Relaxed crystal structures

BaSrZn (P4/nmm), relaxed in r2SCAN+rVV10:
{"group": "P4/nmm", "origin": 2, "cell": {"a": 4.014, "c": 14.653}, "sites": [["Ba", "2c", 0.25, 0.25, 0.1289], ["Sr", "2c", 0.25, 0.25, 0.3859], ["Zn", "2c", 0.25, 0.25, 0.7359]]}

SrCaZn3 (Cmcm), relaxed in r2SCAN+rVV10:
{"group": "Cmcm", "cell": {"a": 4.192, "b": 26.731, "c": 4.474}, "sites": [["Sr", "4c", 0, 0.072, 0.25], ["Ca", "4c", 0, 0.7938, 0.25], ["Zn", "4c", 0, 0.3787, 0.25], ["Zn", "4c", 0, 0.4755, 0.25], ["Zn", "4c", 0, 0.6705, 0.25]]}

Ba4Sr8Ca (R-3m), relaxed in r2SCAN+rVV10:
{"group": "R-3m", "cell": {"a": 6.81, "c": 54.289}, "sites": [["Ba", "6c", 0, 0, 0.1529], ["Ba", "6c", 0, 0, 0.3835], ["Sr", "6c", 0, 0, 0.075], ["Sr", "6c", 0, 0, 0.2318], ["Sr", "6c", 0, 0, 0.3086], ["Sr", "6c", 0, 0, 0.4609], ["Ca", "3a", 0, 0, 0]]}

Ba4Sr8Ca (R-3m), relaxed in LDA:
{"group": "R-3m", "cell": {"a": 6.516, "c": 51.862}, "sites": [["Ba", "6c", 0, 0, 0.1533], ["Ba", "6c", 0, 0, 0.3836], ["Sr", "6c", 0, 0, 0.0753], ["Sr", "6c", 0, 0, 0.2317], ["Sr", "6c", 0, 0, 0.3083], ["Sr", "6c", 0, 0, 0.4611], ["Ca", "3a", 0, 0, 0]]}

SrCaZn2 (Pmc21), relaxed in r2SCAN+rVV10:
{"group": "Pmc2_1", "cell": {"a": 4.414, "b": 6.099, "c": 8.471}, "sites": [["Sr", "2a", 0, 0.1383, 0], ["Ca", "2b", 0.5, 0.363, 0.3575], ["Zn", "2a", 0, 0.3591, 0.6484], ["Zn", "2b", 0.5, 0.1665, 0.7004]]}

Li5Sr2Al5 (Pmmm), relaxed in r2SCAN+rVV10:
{"group": "Pmmm", "cell": {"a": 4.567, "b": 5.616, "c": 9.818}, "sites": [["Li", "1a", 0, 0, 0], ["Li", "2s", 0.5, 0, 0.1795], ["Li", "2t", 0.5, 0.5, 0.3298], ["Sr", "1d", 0.5, 0, 0.5], ["Sr", "1f", 0.5, 0.5, 0], ["Al", "1g", 0, 0.5, 0.5], ["Al", "4u", 0, 0.2503, 0.257]]}

Li5Sr2Al5 (P-6m2), relaxed in r2SCAN+rVV10:
{"group": "P-6m2", "cell": {"a": 5.733, "c": 9.165}, "sites": [["Sr", "2g", 0, 0, 0.2189], ["Al", "3j", 0.5005, 0.4995, 0], ["Al", "2h", "1/3", "2/3", 0.2372], ["Li", "2i", "2/3", "1/3", 0.2427], ["Li", "3k", 0.4914, 0.5086, 0.5]]}

Li5Sr2Al5 (Pmmm), relaxed in r2SCAN+rVV10:
{"group": "Pmmm", "cell": {"a": 4.544, "b": 6.015, "c": 9.642}, "sites": [["Al", "1a", 0, 0, 0], ["Al", "2s", 0.5, 0, 0.1579], ["Al", "2t", 0.5, 0.5, 0.3492], ["Sr", "1d", 0.5, 0, 0.5], ["Sr", "1f", 0.5, 0.5, 0], ["Li", "1g", 0, 0.5, 0.5], ["Li", "4u", 0, 0.253, 0.245]]}

SrCaZn3 (Cmcm), relaxed in r2SCAN+rVV10:
{"group": "Cmcm", "cell": {"a": 4.005, "b": 28.656, "c": 4.403}, "sites": [["Ca", "4c", 0, 0.0646, 0.25], ["Sr", "4c", 0, 0.8011, 0.25], ["Zn", "4c", 0, 0.3908, 0.25], ["Zn", "4c", 0, 0.4783, 0.25], ["Zn", "4c", 0, 0.6544, 0.25]]}
